Relaxed point defects in Ge3Sn7O20 (Cmmm)

Each is one defect in a periodic cell, named by the atoms that it adds and removes. Nearby atoms may have rearranged, and its site needn't be the most stable one. Unless it was free, the lattice is the bulk crystal's, which may come from another functional.

Sn in place of one O atom (Ge12O79Sn29, charge +5, atomic moments summing to 0.8 μB), loosely relaxed in r2SCAN:
120
Lattice="6.6061 -6.5857 0 -6.6061 -6.5857 0 0 0 -15.5453" pbc="T T T"
O -4.057 -6.43 -15.543
O -3.336 -8.774 -14.311
O 0.179 -1.1 -14.306
O 0.05 -7.906 -14.182
O -0.184 -5.451 -14.223
O 0.009 -11.767 -14.15
Ge 0.108 -9.829 -14.069
O 3.279 -8.497 -14.148
O 3.439 -4.704 -14.143
O -3.198 -4.418 -14.15
Ge -0.169 -3.617 -14.084
Ge 3.317 -6.611 -14.047
Ge -3.218 -6.186 -13.893
O 1.196 -3.372 -12.8
O -1.221 -9.797 -12.712
O 4.586 -6.658 -12.679
O -4.511 -6.5 -12.678
O 2.081 -6.538 -12.673
O -1.254 -3.25 -12.677
Sn 0.022 -13.129 -12.574
O 1.271 -9.865 -12.648
O -2.02 -6.613 -12.622
Sn 3.299 -3.314 -12.597
Sn 3.302 -9.755 -12.517
Sn 0.043 -6.646 -12.543
O -0.017 -11.881 -11.008
Sn -0.017 -9.874 -10.986
O -3.37 -8.594 -11.048
O 3.292 -8.548 -10.952
O 0.047 -7.867 -10.973
Sn 3.335 -6.548 -10.977
O 0 -5.301 -11.033
O -3.259 -4.552 -11.026
O 3.35 -4.548 -11.022
Sn 0.044 -3.28 -11.008
O 0.099 -1.264 -11.04
Sn -3.298 -6.579 -10.937
Sn -3.294 -9.861 -9.372
O 1.297 -9.91 -9.406
O -1.282 -9.831 -9.394
Sn -6.587 -6.575 -9.371
O -1.989 -6.614 -9.395
Sn 0.033 -6.558 -9.365
O 4.616 -6.588 -9.398
O -4.573 -6.54 -9.377
O 2.046 -6.516 -9.396
Sn -3.286 -3.29 -9.363
O 1.299 -3.314 -9.403
O -1.261 -3.248 -9.424
O -0.013 -11.877 -7.773
Sn 0.025 -9.863 -7.773
O -3.328 -8.581 -7.773
O 3.297 -8.584 -7.774
O 0.06 -7.848 -7.774
Sn -3.267 -6.577 -7.773
Sn 3.331 -6.569 -7.773
O -0.028 -5.28 -7.774
O -3.233 -4.57 -7.773
O 3.348 -4.555 -7.774
Sn 0.002 -3.273 -7.774
O 0.043 -1.269 -7.773
Sn -3.294 -9.861 -6.174
O -1.282 -9.831 -6.154
Sn -6.586 -6.575 -6.175
O -1.989 -6.614 -6.152
Sn 0.034 -6.558 -6.182
O -4.573 -6.54 -6.17
O 2.046 -6.516 -6.152
Sn -3.286 -3.289 -6.183
O 1.298 -9.91 -6.142
O 4.618 -6.589 -6.15
O 1.299 -3.314 -6.145
O -1.261 -3.247 -6.124
Sn -0.016 -9.874 -4.562
O 3.292 -8.548 -4.595
O 0.05 -7.868 -4.576
Sn -3.297 -6.579 -4.608
Sn 3.337 -6.548 -4.571
O -0.015 -11.881 -4.54
O -3.371 -8.595 -4.499
O 0.002 -5.3 -4.516
O -3.259 -4.552 -4.522
O 3.351 -4.549 -4.526
Sn 0.044 -3.28 -4.539
O 0.101 -1.264 -4.507
Sn 0.026 -13.128 -2.974
Sn 3.302 -9.757 -3.031
Sn 0.045 -6.646 -3.007
Sn 3.3 -3.314 -2.95
O 1.271 -9.865 -2.9
O 4.589 -6.658 -2.869
O -2.015 -6.612 -2.933
O -4.506 -6.499 -2.865
O 2.083 -6.538 -2.876
O -1.254 -3.251 -2.871
O -1.221 -9.797 -2.836
O 1.196 -3.372 -2.747
Ge -3.206 -6.189 -1.651
Ge 0.108 -9.829 -1.479
Ge 3.319 -6.612 -1.502
Ge -0.169 -3.618 -1.465
O 0.008 -11.767 -1.398
O 3.279 -8.497 -1.401
O 0.051 -7.907 -1.368
O 3.44 -4.705 -1.405
O -3.199 -4.419 -1.397
O -0.183 -5.451 -1.326
O -3.336 -8.775 -1.236
O 0.179 -1.1 -1.242
Ge -2.823 -10.189 -0.002
O -1.082 -9.874 -0.001
O 1.35 -9.855 -0.001
Ge 3.274 -9.709 -0.002
Sn -4.889 -8.256 -0.002
Ge 0.332 -6.705 -0.002
O 4.505 -6.611 -0.001
O 2.114 -6.528 -0.002
Ge 6.241 -6.29 -0.001
O 1.062 -3.539 -0.001
O -1.328 -3.243 -0.002
